Relaxed structures: P63cm YInO3(11-20) on P63/mmc MoTe2(0001)

1 cell of YInO3(11-20) on 12 of MoTe2(0001), with [1-100] along [1-210]; the film is strained by +0.2% and −2.1% in the plane and +1.1% along its normal. The learned potential PET-MAD placed the film on the substrate, for up to three pairs of terminations. DFT then relaxed up to 6 Å on each side of the interface, with the rest of the substrate held and the rest of the film rigid, and the same atoms of each slab alone.

The interface (36 In, 48 Mo, 108 O, 96 Te and 36 Y atoms), relaxed in r2SCAN+rVV10:
324
Lattice="-5.3187 -9.2123 0 10.6375 -6.1415 0 0 0 60.48" pbc="T T F"
Te 1.768 -11.26 7.389
Te 5.314 -11.26 7.389
Te -3.551 -8.189 7.389
Te -0.005 -8.189 7.389
Te 3.541 -8.189 7.389
Te 7.087 -8.189 7.389
Te -1.778 -5.118 7.389
Te 1.768 -5.118 7.389
Te 5.314 -5.118 7.389
Te 8.86 -5.118 7.389
Te -0.005 -2.047 7.389
Te 3.541 -2.047 7.389
Mo 5.312 -13.306 9.178
Mo -0.007 -10.235 9.178
Mo 3.539 -10.235 9.178
Mo 7.085 -10.235 9.178
Mo -1.78 -7.164 9.178
Mo 1.766 -7.164 9.178
Mo 5.312 -7.164 9.178
Mo 8.858 -7.164 9.178
Mo -0.007 -4.094 9.178
Mo 3.539 -4.094 9.178
Mo 7.085 -4.094 9.178
Mo 1.766 -1.023 9.178
Te 1.767 -11.26 10.972
Te 5.313 -11.26 10.972
Te -3.552 -8.189 10.972
Te -0.006 -8.189 10.972
Te 3.54 -8.189 10.972
Te 7.086 -8.189 10.972
Te -1.779 -5.118 10.972
Te 1.767 -5.118 10.972
Te 5.313 -5.118 10.972
Te 8.859 -5.118 10.972
Te -0.006 -2.047 10.972
Te 3.54 -2.047 10.972
Te 5.319 -13.307 14.45
Te 0 -10.236 14.45
Te 3.546 -10.236 14.45
Te 7.092 -10.236 14.45
Te -1.773 -7.165 14.45
Te 1.773 -7.165 14.45
Te 5.319 -7.165 14.45
Te 8.865 -7.165 14.45
Te 0 -4.094 14.45
Te 3.546 -4.094 14.45
Te 7.092 -4.094 14.45
Te 1.773 -1.024 14.45
Mo 1.773 -11.26 16.245
Mo 5.319 -11.26 16.245
Mo -3.546 -8.189 16.245
Mo 0 -8.189 16.245
Mo 3.546 -8.189 16.245
Mo 7.092 -8.189 16.245
Mo -1.773 -5.118 16.245
Mo 1.773 -5.118 16.245
Mo 5.319 -5.118 16.245
Mo 8.865 -5.118 16.245
Mo 0 -2.047 16.245
Mo 3.546 -2.047 16.245
Te 5.319 -13.307 18.041
Te 0 -10.236 18.041
Te 3.546 -10.236 18.041
Te 7.092 -10.236 18.041
Te -1.773 -7.165 18.041
Te 1.773 -7.165 18.041
Te 5.319 -7.165 18.041
Te 8.865 -7.165 18.041
Te 0 -4.094 18.041
Te 3.546 -4.094 18.041
Te 7.092 -4.094 18.041
Te 1.773 -1.024 18.041
Te 1.773 -11.26 21.57
Te 5.319 -11.26 21.57
Te -3.546 -8.189 21.57
Te 0 -8.189 21.57
Te 3.546 -8.189 21.57
Te 7.092 -8.189 21.57
Te -1.773 -5.118 21.57
Te 1.773 -5.118 21.57
Te 5.319 -5.118 21.57
Te 8.865 -5.118 21.57
Te 0 -2.047 21.57
Te 3.546 -2.047 21.57
Mo 5.319 -13.307 23.365
Mo 0 -10.236 23.365
Mo 3.546 -10.236 23.365
Mo 7.092 -10.236 23.365
Mo -1.773 -7.165 23.365
Mo 1.773 -7.165 23.365
Mo 5.319 -7.165 23.365
Mo 8.865 -7.165 23.365
Mo 0 -4.094 23.365
Mo 3.546 -4.094 23.365
Mo 7.092 -4.094 23.365
Mo 1.773 -1.024 23.365
Te 1.773 -11.26 25.16
Te 5.319 -11.26 25.16
Te -3.546 -8.189 25.16
Te 0 -8.189 25.16
Te 3.546 -8.189 25.16
Te 7.092 -8.189 25.16
Te -1.773 -5.118 25.16
Te 1.773 -5.118 25.16
Te 5.319 -5.118 25.16
Te 8.865 -5.118 25.16
Te 0 -2.047 25.16
Te 3.546 -2.047 25.16
Te 5.288 -13.282 28.632
Te -3.551 -10.226 28.645
Te 0.013 -10.241 28.641
Te 7.062 -10.213 28.638
Te -1.777 -7.157 28.646
Te 1.79 -7.169 28.635
Te 8.833 -7.143 28.633
Te -0.003 -4.086 28.645
Te 3.562 -4.094 28.64
Te 1.763 -13.295 28.658
Te 3.539 -10.228 28.66
Te 5.313 -7.155 28.66
Mo 3.536 -14.319 30.441
Mo -1.75 -11.267 30.437
Mo 5.311 -11.251 30.448
Mo -3.593 -8.156 30.42
Mo 0.031 -8.2 30.43
Mo 7.085 -8.178 30.449
Mo -1.814 -5.087 30.423
Mo 1.803 -5.13 30.429
Mo -0.045 -2.014 30.421
Mo 1.772 -11.253 30.455
Mo 3.546 -8.183 30.452
Mo 5.318 -5.111 30.455
Te -3.557 -10.221 32.137
Te -1.773 -7.162 32.132
Te 0.003 -4.087 32.133
Te 1.783 -7.165 32.249
Te 1.772 -13.3 32.263
Te 5.288 -13.288 32.251
Te 0.006 -10.234 32.251
Te 3.543 -10.227 32.263
Te 7.067 -10.217 32.253
Te 5.314 -7.158 32.263
Te 8.838 -7.14 32.251
Te 3.552 -4.091 32.251
O 3.472 -2.012 34.913
O -3.615 -6.262 35.035
O -1.71 -2.962 35.035
O 0.075 -8.106 35.092
In -1.767 -7.176 35.1
O 1.733 -5.235 35.092
In 0.006 -4.105 35.1
In 1.67 -0.971 35.113
O 10.546 -6.097 35.193
O 3.1 -12.029 35.94
O 6.641 -5.894 35.943
O 3.924 -8.416 35.975
Y 5.144 -13.179 36.13
Y 1.945 -7.272 36.113
Y 8.659 -7.09 36.131
Y 7.403 -10.425 36.196
Y -0.307 -10.098 36.159
O -2.417 -8.851 36.179
O -1.175 -5.471 36.181
Y 3.267 -3.909 36.159
O 1.132 -2.705 36.178
In 3.516 -10.232 36.939
In 5.293 -7.155 36.939
In 7.095 -4.104 36.93
O 5.261 -3.045 36.881
O 5.469 -11.101 37.035
O 7.021 -8.412 37.035
O 1.58 -9.373 37.188
O 3.584 -5.906 37.189
O 8.932 -5.166 37.329
O 0.946 -6.693 38.003
O 6.217 -13.627 38.089
O 9.58 -7.799 38.091
In -2.711 -8.671 38.234
In -0.877 -5.642 38.24
In 0.828 -2.54 38.232
O -0.975 -9.885 38.268
O 2.75 -3.437 38.267
O 7.956 -10.743 38.376
O 3.791 -10.389 39.13
O 5.567 -7.318 39.133
O 6.747 -3.9 39.124
Y 5.958 -11.637 39.218
Y 0.733 -8.629 39.23
Y 7.725 -8.571 39.218
Y 9.912 -5.733 39.235
Y 2.519 -5.544 39.23
Y 4.68 -2.708 39.217
O -1.464 -7.356 39.261
O 0.316 -4.277 39.26
O 1.367 -0.798 39.258
O 2.606 -7.655 40.111
O 4.376 -12.934 40.215
O 8.062 -6.55 40.214
In 2.634 -11.764 40.268
In 4.403 -8.696 40.265
In 6.182 -5.623 40.263
O 0.916 -10.583 40.369
O 4.309 -4.71 40.366
O 6.216 -9.755 40.453
O 3.556 -2.078 41.129
O 6.968 -12.389 41.219
O 8.893 -9.049 41.216
In -1.796 -7.159 41.323
In -0.025 -4.086 41.317
In 1.744 -1.018 41.319
O 0.089 -8.09 41.398
O 1.712 -5.277 41.397
O 10.588 -6.115 41.499
O 2.93 -11.943 42.349
O 4.069 -8.49 42.347
O 6.476 -5.8 42.347
Y 5.122 -13.211 42.374
Y 7.287 -10.359 42.378
Y -0.198 -10.141 42.383
O -2.389 -8.872 42.408
Y 1.967 -7.289 42.378
Y 8.668 -7.071 42.374
O -1.25 -5.419 42.409
Y 3.348 -4 42.382
O 1.158 -2.729 42.41
O 5.269 -3.043 43.257
O 5.408 -11.16 43.357
In 3.523 -10.229 43.435
O 7.03 -8.348 43.36
In 5.293 -7.157 43.44
In 7.062 -4.09 43.437
O 1.65 -9.316 43.538
O 3.575 -5.977 43.541
O 8.875 -5.149 43.625
O 0.897 -6.684 44.301
O 6.233 -13.655 44.388
O 9.628 -7.783 44.391
In -2.684 -8.692 44.489
In -0.916 -5.625 44.491
In 0.864 -2.552 44.495
O -0.947 -9.884 44.569
O 2.748 -3.483 44.57
O 7.929 -10.721 44.672
Y 6.008 -11.677 45.547
O 3.816 -10.406 45.519
Y 7.781 -8.605 45.546
O 5.589 -7.336 45.522
O 6.728 -3.883 45.519
Y 4.627 -2.683 45.55
Y 0.689 -8.606 45.554
O -1.502 -7.335 45.582
Y 9.946 -5.752 45.55
Y 2.461 -5.535 45.555
O 0.271 -4.266 45.58
O 1.41 -0.813 45.581
O 2.61 -7.649 46.429
O 4.371 -12.955 46.532
O 8.067 -6.554 46.529
In 2.634 -11.764 46.612
In 4.403 -8.696 46.61
In 6.182 -5.623 46.607
O 0.916 -10.583 46.714
O 4.309 -4.71 46.71
O 6.216 -9.755 46.797
O 3.556 -2.078 47.474
O 6.968 -12.389 47.563
O 8.893 -9.049 47.56
O 0.089 -8.09 47.742
In -1.796 -7.159 47.667
O 1.712 -5.277 47.741
In -0.025 -4.086 47.661
In 1.744 -1.018 47.663
O 10.588 -6.115 47.844
Y 5.175 -13.216 48.711
O 2.976 -11.955 48.665
Y 7.338 -10.384 48.719
Y -0.257 -10.111 48.721
O 4.033 -8.481 48.667
Y 1.941 -7.279 48.71
Y 8.707 -7.093 48.71
O 6.515 -5.821 48.662
Y 3.296 -3.961 48.719
O -2.416 -8.852 48.799
O -1.232 -5.434 48.81
O 1.13 -2.711 48.799
O 5.296 -3.069 49.547
O 5.414 -11.112 49.665
In 3.492 -10.221 49.694
O 7.006 -8.353 49.662
In 5.27 -7.14 49.689
In 7.098 -4.106 49.679
O 1.607 -9.347 49.852
O 3.569 -5.95 49.851
O 8.918 -5.154 49.941
O 0.983 -6.721 50.635
O 6.217 -13.568 50.784
O 9.533 -7.822 50.783
O -0.945 -9.957 50.916
O 2.823 -3.433 50.914
In -2.69 -8.688 50.981
In -0.88 -5.642 50.99
In 0.852 -2.554 50.983
O 7.905 -10.712 51.083
O 3.802 -10.388 51.737
O 5.571 -7.325 51.733
O 6.801 -3.934 51.726
Y 4.761 -2.761 51.741
Y 5.904 -11.568 51.793
Y 0.685 -8.635 51.807
Y 7.645 -8.55 51.791
Y 9.912 -5.73 51.833
Y 2.492 -5.505 51.808
O -1.336 -7.434 51.937
O 0.443 -4.353 51.939
O 1.257 -0.734 51.906
In 2.664 -11.783 52.832
In 4.327 -8.647 52.832
O 2.593 -7.646 52.787
In 6.211 -5.642 52.831
O 4.354 -12.891 52.909
O 0.986 -10.665 52.941
O 8.017 -6.549 52.908
O 4.404 -4.747 52.94
O 6.076 -9.656 53.093

The strained slab of P63cm YInO3(11-20) alone (36 In, 108 O and 36 Y atoms), relaxed in r2SCAN+rVV10:
180
Lattice="-5.3187 -9.2123 0 10.6375 -6.1415 0 0 0 32" pbc="T T F"
O 3.423 -1.985 6.896
O -3.582 -6.285 7.048
O -1.676 -2.982 7.049
O 0.037 -8.085 7.085
In -1.771 -7.177 7.139
O 1.694 -5.215 7.086
In 0.004 -4.104 7.139
In 1.668 -0.972 7.141
O 10.571 -6.113 7.21
O 3.11 -12.035 8.028
O 6.651 -5.903 8.031
O 3.907 -8.407 8.061
Y 1.929 -7.264 8.131
Y 5.152 -13.184 8.16
Y 7.417 -10.434 8.228
Y -0.332 -10.089 8.176
O -2.418 -8.854 8.229
Y 8.666 -7.097 8.162
O -1.174 -5.473 8.234
Y 3.246 -3.893 8.176
O 1.132 -2.704 8.227
O 5.241 -3.034 8.888
In 3.51 -10.23 8.984
In 5.288 -7.153 8.985
In 7.091 -4.103 8.974
O 5.484 -11.108 9.056
O 7.033 -8.423 9.056
O 1.553 -9.363 9.19
O 3.56 -5.889 9.192
O 8.956 -5.181 9.344
O 0.946 -6.694 10.031
O 6.219 -13.625 10.125
O 9.579 -7.804 10.127
O -0.976 -9.888 10.302
In -2.712 -8.672 10.277
In -0.877 -5.644 10.285
O 2.75 -3.437 10.3
In 0.828 -2.541 10.274
O 7.956 -10.744 10.418
Y 5.959 -11.638 11.248
O 3.788 -10.389 11.162
Y 7.724 -8.574 11.248
O 5.563 -7.318 11.165
O 6.742 -3.899 11.152
Y 4.674 -2.706 11.246
Y 0.731 -8.631 11.258
O -1.459 -7.36 11.299
Y 9.912 -5.734 11.265
Y 2.518 -5.544 11.257
O 0.32 -4.281 11.297
O 1.364 -0.797 11.295
O 2.606 -7.656 12.141
O 4.373 -12.935 12.246
O 8.06 -6.549 12.246
In 2.633 -11.765 12.302
In 4.402 -8.697 12.3
In 6.181 -5.624 12.297
O 0.914 -10.585 12.404
O 4.308 -4.712 12.4
O 6.215 -9.756 12.487
O 3.555 -2.079 13.164
O 6.967 -12.39 13.253
O 8.892 -9.05 13.25
O 0.088 -8.091 13.432
In -1.797 -7.16 13.357
O 1.711 -5.279 13.431
In -0.026 -4.088 13.351
In 1.743 -1.02 13.353
O 10.587 -6.116 13.534
Y 5.121 -13.213 14.408
O 2.928 -11.944 14.384
Y 7.285 -10.36 14.413
Y -0.2 -10.143 14.418
O -2.39 -8.874 14.442
O 4.068 -8.491 14.381
Y 1.966 -7.291 14.412
Y 8.666 -7.072 14.409
O 6.474 -5.801 14.381
O -1.251 -5.42 14.443
Y 3.347 -4.001 14.416
O 1.156 -2.73 14.444
O 5.268 -3.044 15.291
O 5.407 -11.161 15.392
O 7.029 -8.35 15.394
In 3.522 -10.231 15.469
In 5.292 -7.159 15.474
In 7.061 -4.091 15.472
O 1.649 -9.318 15.572
O 3.574 -5.979 15.576
O 8.874 -5.15 15.659
O 0.896 -6.685 16.336
O 6.232 -13.657 16.422
O 9.626 -7.784 16.425
In -2.686 -8.694 16.523
In -0.917 -5.626 16.525
In 0.862 -2.554 16.529
O -0.949 -9.885 16.603
O 2.747 -3.485 16.604
O 7.928 -10.722 16.706
Y 6.007 -11.678 17.581
O 3.815 -10.407 17.553
Y 0.688 -8.607 17.589
Y 7.78 -8.607 17.58
O -1.503 -7.336 17.616
O 5.588 -7.338 17.556
Y 9.945 -5.754 17.585
Y 2.46 -5.537 17.59
O 0.269 -4.268 17.614
O 6.727 -3.885 17.553
Y 4.625 -2.684 17.584
O 1.408 -0.814 17.615
O 2.609 -7.65 18.463
O 4.369 -12.956 18.566
In 2.633 -11.765 18.646
In 4.402 -8.697 18.644
O 8.066 -6.555 18.564
In 6.181 -5.624 18.641
O 0.914 -10.585 18.748
O 4.308 -4.712 18.745
O 6.215 -9.756 18.831
O 3.555 -2.079 19.508
O 6.967 -12.39 19.597
O 8.892 -9.05 19.594
In -1.797 -7.16 19.701
In -0.026 -4.088 19.695
In 1.743 -1.02 19.697
O 0.088 -8.091 19.776
O 1.711 -5.279 19.775
O 10.587 -6.116 19.878
Y 5.173 -13.217 20.746
O 2.975 -11.956 20.699
O 4.032 -8.482 20.701
Y 1.939 -7.28 20.744
Y 8.706 -7.095 20.745
O 6.514 -5.823 20.697
Y 7.337 -10.386 20.753
Y -0.258 -10.113 20.755
O -2.417 -8.853 20.833
O -1.234 -5.436 20.844
Y 3.295 -3.962 20.753
O 1.129 -2.712 20.834
O 5.295 -3.071 21.581
O 5.413 -11.114 21.699
In 3.491 -10.222 21.728
O 7.005 -8.354 21.697
In 5.269 -7.141 21.723
In 7.097 -4.108 21.713
O 1.606 -9.348 21.886
O 3.568 -5.952 21.885
O 8.917 -5.156 21.975
O 0.982 -6.722 22.669
O 6.216 -13.569 22.818
O 9.531 -7.824 22.817
O 2.822 -3.434 22.948
O -0.946 -9.959 22.95
In -2.691 -8.69 23.015
In -0.882 -5.644 23.024
In 0.851 -2.555 23.017
O 7.904 -10.713 23.117
Y 5.903 -11.569 23.827
O 3.801 -10.389 23.772
Y 0.683 -8.636 23.842
Y 7.644 -8.552 23.825
O 5.57 -7.326 23.768
Y 2.491 -5.507 23.842
O 6.799 -3.936 23.761
Y 4.76 -2.762 23.776
Y 9.911 -5.731 23.868
O 1.255 -0.735 23.941
O -1.337 -7.435 23.971
O 0.442 -4.354 23.973
O 2.592 -7.648 24.821
O 4.353 -12.893 24.943
In 2.663 -11.785 24.866
In 4.326 -8.649 24.866
O 8.015 -6.551 24.943
In 6.21 -5.643 24.865
O 0.985 -10.667 24.976
O 4.402 -4.749 24.974
O 6.074 -9.658 25.128
